Relaxed structures from a DFT study of interstitial H in amorphous In-Zn oxide (In:Zn = 1:1)

They can include metastable forms and reference structures, such as a clean host or a free molecule. Learned potentials proposed many of the starting structures, and made any amorphous part.

A periodic cell (In36O90Zn36), relaxed in r2SCAN:
162
Lattice="12.8171 0 0 0 12.8171 0 0 0 12.8171" pbc="T T T"
O 6.64 0.534 0.094
O 12.805 1.184 0.131
In 1.915 2.228 0.157
O 1.278 5.969 0.227
Zn 6.869 7.332 0.164
O 11.216 6.152 0.272
O 12.709 8.952 0.368
O 4 2.531 0.644
O 4.48 10.394 0.569
In 8 2.153 0.652
O 9.774 3.33 0.685
O 7.354 9.124 0.857
Zn 11.368 10.194 0.893
In 5.484 4.428 0.994
In 6.38 11.35 1.036
O 1.041 11.385 1.001
Zn 0.003 7.124 1.071
O 6.98 5.821 1.274
O 2.712 7.918 1.334
In 3.107 11.881 1.312
Zn 2.535 4.967 1.415
Zn 9.556 12.43 1.375
In 9.872 5.11 1.642
Zn 1.309 9.436 1.646
O 1.269 3.531 1.739
O 11.31 11.924 1.954
O 6.455 2.81 2.138
In 0.285 0.246 2.186
In 4.188 8.927 2.21
O 8.165 11.345 2.201
O 5.01 12.457 2.328
In 4.638 1.721 2.443
O 2.38 0.693 2.519
O 4.109 4.934 2.532
O 9.191 7.021 2.488
In 8.428 9.175 2.61
O 10.564 9.374 2.625
O 8.771 1.331 2.773
O 2.685 10.271 2.833
O 0.254 7.842 2.904
Zn 7.526 6.019 3.13
O 11.426 5.167 3.155
O 5.77 9.688 3.204
O 8.657 4.427 3.412
In 11.093 7.436 3.427
O 12.263 1.699 3.535
In 0.257 3.77 3.506
Zn 7.634 2.772 3.714
In 11.285 10.944 3.84
Zn 8.147 12.569 3.768
Zn 10.356 1.515 3.942
Zn 5.087 11.425 4.035
Zn 1.669 7.424 4.113
O 0.383 11.784 4.161
O 4.115 2.202 4.306
O 1.853 5.424 4.548
In 4.109 5.525 4.455
O 6.244 6.443 4.502
O 3.639 7.635 4.463
Zn 2.904 0.717 4.567
Zn 6.036 8.358 4.617
Zn 2.002 10.68 4.61
O 9.981 12.412 4.63
O 8.1 8.963 4.661
O 6.74 12.06 4.913
In 10.093 4.836 4.968
Zn 0.058 0.584 5.217
O 3.583 11.752 5.242
O 10.495 6.865 5.303
O 10.09 2.762 5.443
O 6.978 2.112 5.488
O 12.479 3.947 5.498
O 1.414 9.003 5.543
O 11.121 9.869 5.591
O 1.618 1.492 5.748
Zn 7.281 10.443 5.816
Zn 5.092 2.609 5.87
O 4.922 4.564 6.207
O 5.565 9.457 6.161
In 9.482 8.463 6.289
O 8.404 4.853 6.381
In 1.11 5.06 6.529
In 3.294 8.247 6.516
Zn 6.932 0.321 6.588
In 6.716 5.972 6.554
In 10.223 11.95 6.712
O 11.818 0.536 6.847
In 8.436 2.83 6.844
In 12.635 9.373 6.936
In 11.708 2.696 7.033
O 8.776 10.444 7.047
Zn 4.549 11.231 6.983
O 8.797 0.622 7.308
O 4.351 1.487 7.298
O 2.289 6.576 7.411
O 5.004 6.964 7.398
O 7.824 7.64 7.412
In 2.298 1.65 7.669
O 3.37 9.899 7.739
O 11.005 8.211 7.789
O 6.227 11.779 7.788
O 2.28 3.843 7.92
Zn 5.975 8.679 7.862
O 12.345 4.9 7.984
In 3.968 5.164 8.099
O 11.604 11.025 8.2
O 10.083 3.015 8.285
O 0.312 2.065 8.557
O 7.229 2.483 8.639
O 0.848 8.793 8.631
Zn 7.796 10.984 8.718
Zn 5.331 1.943 8.84
O 2 12.712 8.925
In 11.817 6.736 9.008
In 12.616 12.767 9.025
In 9.102 1.387 9.324
Zn 10.753 9.626 9.299
Zn 1.924 7.229 9.381
In 2.139 10.332 9.386
In 8.246 7.399 9.495
O 4.894 3.783 9.55
In 0.716 3.876 9.582
O 6.874 5.81 9.629
O 6.127 8.647 9.732
O 8.838 9.535 9.71
O 9.979 6.085 9.849
Zn 10.195 4.179 9.876
O 3.544 6.178 10.01
O 8.358 12.383 10.06
O 0.573 5.98 10.216
Zn 5.357 6.879 10.232
O 11.029 0.669 10.281
In 7.048 3.866 10.274
O 3.785 10.998 10.4
Zn 3.349 0.037 10.486
O 5.122 0.899 10.475
O 11.466 8.313 10.593
O 0.435 11.128 10.596
O 8.963 2.94 10.796
O 11.838 3.753 11.024
Zn 3.632 4.278 10.955
O 2.172 8.554 10.959
Zn 6.686 12.65 10.991
O 2.019 3.234 11.119
Zn 0.274 9.142 11.276
In 4.962 9.68 11.337
Zn 9.952 12.213 11.286
Zn 10.334 7.081 11.661
O 8.421 7.525 11.674
O 6.679 10.847 11.726
In 8.378 9.626 11.797
Zn 12.688 5.224 11.983
In 11.004 2.171 12.138
O 5.101 7.715 12.087
Zn 0.794 12.256 12.088
Zn 5.211 1.778 12.187
O 6.514 3.326 12.224
In 2.994 7.076 12.235
O 2.628 0.292 12.301
O 9.993 10.724 12.456
O 3.888 5.176 12.641
O 9.524 0.77 12.691

A periodic cell (HIn36O90Zn36, charge -1), relaxed in r2SCAN:
163
Lattice="12.8171 0 0 0 12.8171 0 0 0 12.8171" pbc="T T T"
O 6.674 0.506 0.125
O 12.773 1.17 0.079
Zn 6.849 7.344 0.129
In 1.915 2.176 0.198
O 1.293 6.009 0.21
O 11.243 6.141 0.261
O 12.717 8.962 0.336
O 4.439 10.412 0.51
O 4.028 2.568 0.571
In 8.023 2.123 0.724
O 9.795 3.314 0.672
O 7.353 9.126 0.837
Zn 11.373 10.182 0.872
O 1.02 11.385 0.939
In 5.466 4.389 1.005
Zn 0.009 7.145 1.048
In 6.337 11.341 1.026
In 3.075 11.912 1.23
Zn 9.544 12.315 1.24
O 6.872 5.867 1.275
Zn 2.516 4.962 1.39
O 2.692 7.947 1.353
In 9.917 5.092 1.619
Zn 1.301 9.476 1.633
O 1.172 3.6 1.68
O 11.292 11.908 1.924
In 0.261 0.243 2.134
O 2.309 0.907 2.09
O 6.367 2.759 2.152
In 4.167 8.978 2.195
O 8.14 11.351 2.17
O 4.932 12.468 2.31
In 4.438 1.739 2.442
O 9.218 7.004 2.435
O 4.048 4.772 2.568
In 8.438 9.181 2.574
O 10.568 9.387 2.63
O 8.759 1.394 2.773
O 2.684 10.345 2.821
O 0.239 7.87 2.884
Zn 7.521 6.056 3.071
O 11.407 5.134 3.209
O 5.788 9.713 3.152
O 8.604 4.438 3.347
In 11.092 7.446 3.416
O 12.27 1.647 3.532
In 0.208 3.692 3.467
Zn 7.574 2.785 3.683
Zn 8.125 12.611 3.703
In 11.295 10.98 3.835
Zn 10.362 1.519 3.946
Zn 5.093 11.431 3.988
Zn 1.646 7.505 4.132
O 0.424 11.799 4.082
O 4.152 2.076 4.376
In 4.1 5.59 4.412
O 3.707 7.717 4.402
O 6.243 6.448 4.456
O 1.897 5.574 4.585
Zn 5.992 8.359 4.569
O 8.134 8.929 4.608
Zn 2.005 10.696 4.63
O 9.934 12.429 4.572
In 9.968 4.894 4.92
O 6.732 12.088 4.878
Zn 0.199 0.528 5.254
Zn 3.403 0.621 5.311
O 10.467 6.89 5.285
O 10.161 2.85 5.407
O 3.693 11.554 5.355
O 7.022 2.126 5.464
O 12.814 3.703 5.506
O 1.449 9.014 5.559
O 11.164 10.007 5.645
Zn 7.301 10.426 5.673
Zn 5.204 2.742 5.816
O 1.759 1.295 5.939
O 5.665 9.43 6.148
O 4.907 4.611 6.169
In 9.514 8.512 6.306
O 8.367 4.838 6.352
In 1.167 5.06 6.526
In 6.729 6.017 6.51
In 3.275 8.175 6.482
Zn 6.895 0.312 6.575
O 11.756 0.549 6.746
In 10.137 11.963 6.655
In 8.484 2.818 6.819
In 11.76 2.683 7.005
In 12.718 9.677 7.046
O 8.691 10.445 6.981
Zn 4.64 11.03 7.068
O 4.421 1.516 7.182
O 8.758 0.654 7.269
O 2.368 6.518 7.428
O 5.044 6.93 7.387
O 7.862 7.617 7.406
O 1.068 11.371 7.745
In 2.367 1.749 7.821
O 11.023 8.311 7.772
O 6.2 11.833 7.849
O 12.367 4.898 7.932
Zn 5.904 8.66 7.896
O 3.627 9.588 7.906
O 2.299 3.86 7.994
In 4.026 5.151 8.125
O 10.126 3.011 8.248
O 11.137 11.14 8.356
O 0.335 1.959 8.591
O 7.258 2.508 8.61
O 0.784 8.571 8.628
Zn 7.783 10.974 8.682
Zn 5.392 1.886 8.785
In 12.525 12.633 8.848
In 11.917 6.843 8.946
In 2.096 10.24 9.246
H 2.629 0.639 9.267
In 9.144 1.383 9.297
Zn 10.647 9.592 9.335
Zn 1.982 7.173 9.407
In 8.254 7.357 9.48
O 4.884 3.721 9.564
In 0.679 3.852 9.589
O 6.874 5.786 9.683
O 8.734 9.496 9.697
Zn 10.215 4.221 9.818
O 10.048 6.128 9.789
O 6.102 8.626 9.757
O 3.58 6.149 10.034
O 8.417 12.359 10.016
O 0.576 5.959 10.201
O 11.053 0.696 10.256
In 7.056 3.828 10.285
Zn 5.375 6.869 10.291
O 3.73 11.027 10.251
Zn 3.555 0.064 10.531
O 5.306 0.924 10.478
O 0.472 11.185 10.523
O 11.462 8.357 10.614
O 9.004 2.959 10.744
O 11.821 3.77 11.002
Zn 3.608 4.257 10.981
O 2.206 8.581 10.954
Zn 6.827 12.658 11.033
O 1.954 3.299 11.196
Zn 0.297 9.186 11.243
Zn 10.028 12.184 11.213
In 4.896 9.714 11.255
Zn 10.366 7.067 11.631
O 8.439 7.502 11.673
O 6.641 10.843 11.707
In 8.338 9.612 11.772
Zn 12.734 5.197 11.975
Zn 0.785 12.3 12.018
In 10.989 2.156 12.073
O 5.077 7.771 12.101
O 2.649 0.272 12.206
Zn 5.293 1.777 12.209
O 6.587 3.324 12.259
In 3.003 7.104 12.254
O 9.96 10.729 12.449
O 9.506 0.755 12.645
O 3.9 5.206 12.655

A periodic cell (HIn36O90Zn36, charge -1), relaxed in HSE06:
163
Lattice="12.8171 0 0 0 12.8171 0 0 0 12.8171" pbc="T T T"
O 6.689 0.541 0.103
O 12.772 1.18 0.098
Zn 6.859 7.368 0.112
In 1.905 2.184 0.208
O 1.31 6.021 0.21
O 11.26 6.136 0.263
O 12.703 8.974 0.369
O 4.47 10.503 0.449
O 4.018 2.573 0.581
In 8.029 2.147 0.721
O 9.791 3.335 0.662
O 7.369 9.148 0.832
Zn 11.339 10.177 0.892
O 1.041 11.4 0.938
In 5.46 4.403 1.014
In 6.363 11.415 0.982
Zn 0.022 7.146 1.055
In 3.079 11.956 1.217
Zn 9.562 12.333 1.24
O 6.784 5.931 1.3
O 2.716 7.979 1.329
Zn 2.517 4.953 1.389
In 9.964 5.081 1.639
Zn 1.323 9.495 1.616
O 1.166 3.602 1.701
O 11.297 11.903 1.94
In 4.223 9.055 2.015
In 0.263 0.235 2.134
O 2.302 0.919 2.086
O 6.367 2.768 2.139
O 8.131 11.369 2.15
O 4.943 12.491 2.285
In 4.436 1.758 2.444
O 9.247 6.988 2.412
O 4.041 4.746 2.586
In 8.418 9.2 2.579
O 10.55 9.399 2.661
O 8.764 1.405 2.776
O 2.735 10.353 2.775
O 0.223 7.831 2.902
Zn 7.524 6.074 3.057
O 5.767 9.668 3.141
O 11.409 5.098 3.248
O 8.601 4.452 3.337
In 11.075 7.455 3.418
O 12.272 1.628 3.528
In 0.203 3.665 3.486
Zn 7.575 2.791 3.673
Zn 8.14 12.611 3.7
In 11.294 10.99 3.852
Zn 10.364 1.522 3.964
Zn 5.112 11.425 3.951
Zn 1.648 7.477 4.146
O 0.432 11.775 4.066
O 4.175 2.046 4.378
In 4.079 5.546 4.429
O 6.241 6.437 4.457
O 3.717 7.651 4.514
O 1.883 5.552 4.603
Zn 5.778 8.316 4.557
O 8.179 8.921 4.592
Zn 2.045 10.686 4.589
O 9.939 12.429 4.584
In 9.929 4.912 4.917
O 6.747 12.063 4.865
Zn 0.208 0.507 5.254
Zn 3.451 0.603 5.349
O 10.454 6.897 5.278
O 3.726 11.529 5.33
O 10.175 2.884 5.41
O 7.036 2.13 5.461
O 0.11 3.581 5.53
O 1.47 8.996 5.532
Zn 7.297 10.37 5.625
O 11.183 10.049 5.679
Zn 5.214 2.731 5.823
O 1.785 1.163 5.993
O 4.892 4.602 6.171
O 5.673 9.396 6.157
O 8.346 4.831 6.346
In 9.511 8.521 6.304
In 1.181 5.019 6.536
In 6.725 6.018 6.481
In 3.257 8.138 6.541
Zn 6.924 0.278 6.564
O 11.751 0.546 6.737
In 10.134 11.966 6.671
In 8.485 2.819 6.819
In 11.756 2.67 7
In 12.764 9.589 6.978
O 8.686 10.441 6.951
Zn 4.657 10.987 7.057
O 4.41 1.536 7.202
O 8.762 0.673 7.268
O 2.39 6.465 7.436
O 5.074 6.889 7.435
O 7.88 7.592 7.42
In 2.356 1.743 7.831
O 11.039 8.334 7.754
O 0.943 11.291 7.778
O 6.209 11.813 7.84
O 12.373 4.912 7.904
Zn 5.989 8.608 7.875
O 3.568 9.603 7.889
O 2.298 3.839 8.023
In 4.03 5.129 8.137
O 10.131 3.017 8.236
O 10.935 11.293 8.509
O 0.322 1.953 8.59
O 7.26 2.532 8.611
O 0.796 8.504 8.571
Zn 7.829 10.995 8.669
Zn 5.395 1.909 8.796
In 11.921 6.851 8.932
In 12.479 12.63 8.854
H 2.581 0.597 9.243
In 9.155 1.406 9.294
Zn 10.654 9.604 9.316
In 2.049 10.21 9.25
Zn 1.968 7.134 9.423
In 8.275 7.351 9.497
O 4.892 3.742 9.579
In 0.661 3.834 9.589
O 6.09 8.64 9.746
O 8.731 9.479 9.697
Zn 10.226 4.222 9.82
O 6.9 5.81 9.781
O 10.063 6.137 9.777
O 3.583 6.149 10.046
O 8.407 12.401 10.008
O 0.553 5.929 10.186
O 11.053 0.758 10.29
In 7.061 3.841 10.293
Zn 5.368 6.889 10.288
O 3.676 11.003 10.257
Zn 3.542 0.047 10.524
O 5.275 0.933 10.483
O 0.457 11.184 10.535
O 11.474 8.358 10.594
O 8.99 2.981 10.727
O 2.153 8.553 10.945
O 11.822 3.764 11.01
Zn 3.591 4.271 10.992
Zn 6.817 12.687 11.009
O 1.936 3.31 11.208
In 4.933 9.748 11.205
Zn 10.016 12.211 11.193
Zn 0.277 9.195 11.277
Zn 10.384 7.069 11.628
O 8.464 7.528 11.683
O 6.666 10.862 11.69
In 8.354 9.627 11.767
Zn 12.749 5.199 11.975
Zn 0.791 12.314 12.019
In 10.995 2.158 12.08
O 5.057 7.833 12.105
O 2.645 0.296 12.202
Zn 5.295 1.804 12.211
In 3.005 7.111 12.243
O 6.587 3.346 12.266
O 9.964 10.746 12.434
O 9.505 0.78 12.656
O 3.907 5.224 12.665

A periodic cell (In36O90Zn36), relaxed in r2SCAN:
162
Lattice="12.8171 0 0 0 12.8171 0 0 0 12.8171" pbc="T T T"
O 6.654 0.55 0.127
O 12.754 1.171 0.113
Zn 6.829 7.377 0.114
O 1.273 6.014 0.151
In 1.885 2.189 0.252
O 11.251 6.125 0.269
O 12.68 8.969 0.355
O 4.411 10.466 0.462
O 4.004 2.563 0.594
In 8.027 2.146 0.749
O 9.813 3.315 0.684
O 7.343 9.17 0.805
Zn 11.355 10.21 0.881
In 5.43 4.41 1.049
Zn 0.015 7.144 1.034
O 0.985 11.39 0.964
In 6.313 11.385 0.999
Zn 9.511 12.283 1.155
O 2.66 7.942 1.33
In 3.035 11.921 1.284
Zn 2.473 4.956 1.36
O 6.636 6.032 1.39
O 1.139 3.613 1.727
In 10.043 5.039 1.699
Zn 1.27 9.483 1.655
O 11.239 11.934 1.921
O 2.278 0.923 2.116
In 4.176 8.976 2.09
In 0.219 0.255 2.153
O 6.333 2.778 2.187
O 8.111 11.381 2.156
O 4.909 12.489 2.315
O 9.251 6.967 2.417
In 4.385 1.779 2.494
O 3.959 4.627 2.613
In 8.398 9.202 2.557
O 10.524 9.409 2.639
O 8.751 1.455 2.808
O 2.696 10.323 2.806
O 0.219 7.87 2.866
Zn 7.542 6.064 3.061
O 5.784 9.65 3.109
O 8.615 4.446 3.359
O 11.473 5.088 3.356
In 11.08 7.48 3.416
O 12.289 1.683 3.586
In 0.359 3.717 3.627
Zn 7.549 2.81 3.702
Zn 8.143 12.637 3.69
In 11.238 11.005 3.837
Zn 5.126 11.373 3.938
Zn 10.365 1.583 3.952
O 0.379 11.76 4.028
Zn 1.639 7.476 4.089
In 4.082 5.535 4.405
O 3.66 7.614 4.389
O 4.073 2.019 4.459
O 1.727 5.493 4.525
O 6.237 6.401 4.467
Zn 6.005 8.312 4.529
O 8.101 8.925 4.589
Zn 1.993 10.725 4.612
O 9.931 12.487 4.597
O 6.734 12.092 4.85
In 9.921 4.967 4.958
Zn 0.121 0.518 5.21
Zn 3.571 0.441 5.34
O 10.453 6.956 5.293
O 3.773 11.377 5.333
O 10.256 2.939 5.441
O 7.005 2.141 5.484
O 1.462 8.984 5.499
O 0.574 3.24 5.738
O 11.136 10.072 5.689
Zn 7.241 10.419 5.657
Zn 5.19 2.72 5.848
O 1.815 0.578 5.998
O 5.636 9.349 6.139
O 4.85 4.591 6.175
In 9.476 8.557 6.31
O 8.354 4.837 6.385
In 3.343 8.2 6.436
In 1.115 5.16 6.538
In 6.713 6.002 6.513
Zn 6.932 0.291 6.559
In 10.131 11.979 6.685
O 11.75 0.578 6.775
In 8.484 2.824 6.839
In 12.75 9.52 6.941
In 11.746 2.72 7.034
O 8.643 10.47 6.952
Zn 4.639 10.972 7.123
O 4.236 1.597 7.234
In 2.149 2.082 7.248
O 8.752 0.692 7.264
O 2.422 6.541 7.36
O 5.072 6.914 7.428
O 7.86 7.611 7.414
O 12.243 4.931 7.74
O 10.987 8.365 7.773
O 0.883 11.212 7.791
O 6.19 11.838 7.824
Zn 6.005 8.622 7.879
O 3.548 9.582 7.902
O 2.253 3.976 8.052
In 4.029 5.179 8.145
O 10.117 3.016 8.282
O 0.467 1.908 8.582
O 7.201 2.513 8.608
O 0.732 8.433 8.572
O 10.842 11.357 8.593
Zn 7.799 10.997 8.681
Zn 5.297 1.942 8.784
In 12.487 12.624 8.834
In 11.879 6.849 8.92
In 2.015 10.172 9.25
In 9.13 1.398 9.315
Zn 10.653 9.628 9.336
Zn 1.96 7.13 9.375
In 8.266 7.351 9.496
In 0.705 3.764 9.636
O 4.868 3.762 9.595
O 6.865 5.807 9.709
O 6.082 8.65 9.747
O 8.715 9.485 9.685
O 10.045 6.127 9.805
Zn 10.189 4.223 9.858
O 8.395 12.382 10.013
O 0.542 5.872 10.105
O 3.553 6.172 10.061
O 3.701 11.031 10.158
O 11.073 0.784 10.288
In 7.031 3.841 10.293
Zn 5.362 6.893 10.285
O 5.277 0.969 10.491
O 0.439 11.184 10.542
O 11.441 8.353 10.609
O 8.956 2.979 10.752
Zn 3.726 12.748 10.814
O 2.137 8.589 10.919
O 11.816 3.747 10.989
Zn 3.599 4.269 11.017
Zn 10.073 12.171 11.121
Zn 6.856 12.727 11.057
O 1.969 3.276 11.24
In 4.894 9.739 11.207
Zn 0.247 9.197 11.276
Zn 10.349 7.079 11.661
O 8.425 7.517 11.689
In 8.321 9.643 11.748
O 6.617 10.889 11.681
Zn 12.701 5.21 11.933
Zn 0.723 12.296 12.042
In 10.984 2.14 12.093
O 5.039 7.816 12.089
O 2.578 0.272 12.227
Zn 5.302 1.845 12.237
In 2.98 7.119 12.221
O 6.585 3.383 12.301
O 9.961 10.754 12.413
O 9.456 0.767 12.613
O 3.877 5.226 12.687

A periodic cell (HIn36O90Zn36, charge +1), relaxed in r2SCAN:
163
Lattice="12.8171 0 0 0 12.8171 0 0 0 12.8171" pbc="T T T"
O 6.625 0.506 0.049
O 12.731 1.14 0.057
O 1.268 5.998 0.144
Zn 6.9 7.285 0.132
In 1.873 2.143 0.189
O 11.213 6.116 0.274
O 12.687 8.909 0.316
O 4.436 10.393 0.483
O 3.973 2.534 0.563
In 7.966 2.115 0.696
O 9.746 3.301 0.679
O 7.339 9.097 0.801
Zn 11.365 10.159 0.86
O 0.974 11.344 0.931
In 5.431 4.367 0.993
In 6.332 11.373 0.987
Zn 12.814 7.1 1.057
In 3.038 11.881 1.22
O 6.898 5.793 1.254
O 2.689 7.919 1.3
Zn 9.506 12.318 1.263
Zn 2.483 4.939 1.36
In 9.866 5.073 1.634
Zn 1.276 9.43 1.604
O 1.129 3.59 1.654
O 11.252 11.89 1.904
In 0.219 0.208 2.12
O 2.268 0.874 2.077
O 6.317 2.721 2.139
In 4.153 8.944 2.172
O 8.096 11.341 2.179
O 4.91 12.461 2.273
In 4.385 1.729 2.442
O 9.173 6.969 2.469
O 4.017 4.775 2.555
In 8.389 9.158 2.563
O 10.521 9.357 2.589
O 8.714 1.365 2.78
O 2.66 10.306 2.77
O 0.218 7.847 2.879
Zn 7.458 6.021 3.076
O 5.784 9.656 3.128
O 11.371 5.097 3.242
O 8.537 4.395 3.35
In 11.062 7.438 3.409
O 12.222 1.64 3.498
In 0.193 3.693 3.47
Zn 7.505 2.74 3.684
Zn 8.125 12.582 3.738
In 11.253 10.946 3.798
Zn 10.314 1.536 3.926
Zn 5.146 11.4 3.918
Zn 1.636 7.5 4.121
O 0.358 11.782 4.053
O 4.059 2.101 4.382
In 4.059 5.584 4.404
O 3.665 7.712 4.447
O 6.199 6.435 4.471
O 1.837 5.558 4.555
Zn 5.955 8.347 4.583
O 8.097 8.918 4.612
Zn 1.972 10.736 4.553
O 9.95 12.419 4.595
In 9.869 4.904 4.905
O 6.727 12.061 4.92
Zn 0.098 0.626 5.158
Zn 3.398 0.576 5.23
O 3.717 11.504 5.227
O 10.449 6.865 5.283
O 10.168 2.872 5.413
O 6.962 2.099 5.491
O 0.254 3.407 5.525
O 1.426 9.043 5.533
O 11.102 9.865 5.55
Zn 7.34 10.41 5.693
Zn 5.138 2.724 5.84
O 1.729 0.713 6.049
O 4.856 4.612 6.183
O 5.666 9.427 6.173
In 9.467 8.465 6.276
O 8.309 4.824 6.367
In 1.173 5.008 6.491
In 6.66 5.986 6.529
In 3.254 8.222 6.529
Zn 6.895 0.271 6.63
In 10.217 11.958 6.667
O 11.781 0.56 6.804
In 8.451 2.799 6.813
In 12.619 9.385 6.899
Zn 4.651 11.063 6.908
In 11.719 2.725 7.006
O 8.758 10.454 7.01
O 4.326 1.498 7.212
O 8.764 0.612 7.267
O 2.296 6.544 7.422
O 4.989 6.967 7.421
O 7.83 7.61 7.409
In 2.264 1.663 7.749
O 12.33 4.868 7.834
O 11.009 8.204 7.75
O 3.459 9.82 7.817
Zn 6.01 8.638 7.878
O 6.15 11.778 7.92
O 2.293 3.818 7.968
In 3.963 5.163 8.127
O 11.597 11.009 8.157
O 10.074 2.999 8.253
O 0.293 2.049 8.574
O 7.221 2.471 8.615
O 0.874 8.787 8.57
Zn 7.806 10.947 8.695
Zn 5.326 1.941 8.779
In 11.814 6.697 8.927
In 12.584 12.767 8.945
O 2.006 12.674 8.978
In 9.099 1.368 9.292
Zn 10.767 9.599 9.276
In 2.112 10.358 9.331
Zn 1.926 7.239 9.363
H 4.65 11.187 9.415
In 8.268 7.349 9.484
O 4.876 3.764 9.551
In 0.708 3.857 9.584
O 6.876 5.78 9.637
O 8.846 9.498 9.679
Zn 10.177 4.16 9.849
O 9.999 6.063 9.811
O 6.116 8.623 9.753
O 3.522 6.176 10.038
O 8.357 12.358 10.016
O 0.56 5.958 10.138
O 11.013 0.638 10.235
Zn 5.361 6.831 10.238
O 4.046 11.059 10.176
In 7.041 3.829 10.276
Zn 3.313 0.159 10.44
O 5.122 0.901 10.427
O 11.499 8.278 10.545
O 0.442 11.073 10.544
O 8.972 2.913 10.768
O 2.275 8.666 10.912
O 11.818 3.748 10.992
Zn 3.602 4.226 10.978
Zn 6.703 12.651 10.957
O 1.995 3.172 11.122
Zn 0.293 9.13 11.244
Zn 9.944 12.196 11.247
In 4.994 9.599 11.367
Zn 10.377 7.064 11.637
O 8.454 7.495 11.655
O 6.669 10.834 11.685
In 8.369 9.601 11.761
Zn 12.676 5.191 11.965
Zn 0.705 12.25 12.026
In 10.953 2.159 12.103
O 5.103 7.655 12.097
O 2.579 0.197 12.183
Zn 5.217 1.759 12.169
O 6.525 3.298 12.228
In 2.991 7.069 12.199
O 9.963 10.721 12.444
O 3.86 5.166 12.644
O 9.473 0.75 12.657

A periodic cell (HIn36O90Zn36, charge +1), relaxed in HSE06:
163
Lattice="12.8171 0 0 0 12.8171 0 0 0 12.8171" pbc="T T T"
O 12.748 1.143 0.085
Zn 6.918 7.307 0.13
In 1.875 2.152 0.216
O 1.274 6.02 0.155
O 11.223 6.11 0.268
O 12.674 8.945 0.355
O 4.494 10.498 0.418
In 7.957 2.215 0.53
O 3.973 2.544 0.572
O 9.748 3.33 0.64
O 7.372 9.124 0.795
Zn 11.303 10.189 0.868
O 1.009 11.366 0.946
In 6.395 11.488 0.935
In 5.415 4.396 1.005
Zn 12.807 7.124 1.054
In 3.059 11.924 1.215
O 6.817 5.853 1.288
O 2.721 7.967 1.272
Zn 2.476 4.944 1.368
Zn 9.532 12.613 1.498
Zn 1.303 9.451 1.591
O 1.13 3.59 1.681
In 9.92 5.061 1.656
O 11.254 11.909 1.923
In 4.229 9.032 1.975
In 0.243 0.194 2.142
O 2.282 0.884 2.08
O 6.367 2.726 2.071
O 8.102 11.391 2.167
O 4.951 12.481 2.248
In 4.43 1.742 2.425
O 9.205 6.952 2.441
O 4.009 4.762 2.577
In 8.371 9.206 2.57
O 10.508 9.375 2.601
O 2.73 10.32 2.731
O 8.789 1.322 2.793
O 0.199 7.809 2.901
Zn 7.475 6.044 3.078
O 5.767 9.602 3.132
O 8.553 4.404 3.338
O 11.376 5.053 3.263
In 11.037 7.457 3.414
O 12.242 1.619 3.511
In 0.193 3.671 3.491
Zn 7.547 2.731 3.624
In 11.264 10.936 3.808
Zn 8.128 12.571 3.797
Zn 5.159 11.383 3.889
Zn 10.348 1.523 4.007
O 0.372 11.752 4.049
Zn 1.615 7.472 4.156
O 4.123 2.07 4.357
In 4.035 5.54 4.432
O 6.184 6.43 4.468
Zn 2.011 10.705 4.524
O 1.822 5.526 4.588
O 3.644 7.642 4.597
Zn 5.674 8.299 4.587
O 8.183 8.919 4.59
O 9.97 12.398 4.619
In 9.859 4.902 4.907
O 6.727 12.02 4.938
Zn 0.109 0.588 5.173
Zn 3.421 0.579 5.243
O 3.737 11.503 5.209
O 10.44 6.854 5.272
O 7 2.086 5.449
O 10.166 2.884 5.441
O 0.232 3.387 5.542
O 1.412 9.039 5.534
O 11.116 9.866 5.56
Zn 7.346 10.329 5.651
Zn 5.176 2.706 5.827
O 1.745 0.742 6.03
O 4.847 4.591 6.187
O 5.684 9.407 6.172
O 8.283 4.812 6.349
In 9.472 8.455 6.275
In 1.159 4.966 6.511
In 6.651 5.993 6.498
Zn 6.927 0.22 6.643
In 3.156 8.193 6.616
In 10.221 11.941 6.686
O 11.778 0.548 6.812
In 8.438 2.798 6.808
In 12.607 9.382 6.902
Zn 4.666 11.025 6.887
In 11.705 2.71 7.027
O 8.76 10.449 6.997
O 4.305 1.51 7.201
O 8.778 0.611 7.272
O 4.984 6.924 7.444
O 7.837 7.584 7.408
O 2.268 6.492 7.461
In 2.246 1.651 7.744
O 11.021 8.178 7.739
O 12.315 4.845 7.835
O 3.467 9.808 7.832
Zn 6 8.594 7.866
O 6.142 11.76 7.939
O 2.279 3.794 7.989
In 3.949 5.145 8.13
O 11.593 11.004 8.175
O 10.055 2.994 8.264
O 0.917 8.789 8.51
O 0.282 2.034 8.581
O 7.199 2.474 8.588
Zn 7.82 10.94 8.685
Zn 5.301 1.948 8.764
In 11.774 6.653 8.917
O 1.986 12.674 8.972
In 12.571 12.756 8.967
In 9.099 1.374 9.29
Zn 10.757 9.569 9.282
In 2.106 10.325 9.346
Zn 1.878 7.208 9.397
H 4.616 11.164 9.391
O 4.852 3.77 9.549
In 8.255 7.342 9.484
In 0.689 3.828 9.595
O 6.864 5.8 9.687
O 6.109 8.625 9.745
O 8.832 9.47 9.663
O 9.973 6.042 9.809
Zn 10.151 4.133 9.889
O 8.366 12.376 10.002
O 0.52 5.917 10.128
O 3.512 6.174 10.051
In 7.002 3.841 10.229
Zn 5.337 6.852 10.245
O 4.041 11.04 10.169
O 11.013 0.658 10.254
Zn 3.294 0.136 10.434
O 5.09 0.909 10.41
O 11.516 8.233 10.521
O 0.465 11.073 10.551
O 8.889 2.903 10.767
O 2.208 8.631 10.905
Zn 6.686 12.67 10.889
O 11.804 3.729 11.009
Zn 3.572 4.255 10.987
O 1.963 3.206 11.163
Zn 0.253 9.139 11.277
In 5.075 9.637 11.34
Zn 9.915 12.226 11.29
Zn 10.369 7.05 11.631
O 8.456 7.508 11.65
O 6.729 10.866 11.674
In 8.407 9.604 11.755
Zn 12.686 5.194 11.969
Zn 0.728 12.249 12.041
Zn 5.194 1.794 12.138
In 11.001 2.139 12.124
O 5.086 7.721 12.115
O 2.59 0.223 12.186
O 6.476 3.361 12.188
In 2.986 7.084 12.196
O 10.08 10.631 12.274
O 9.495 0.776 12.684
O 3.857 5.193 12.657
O 6.646 0.574 12.79
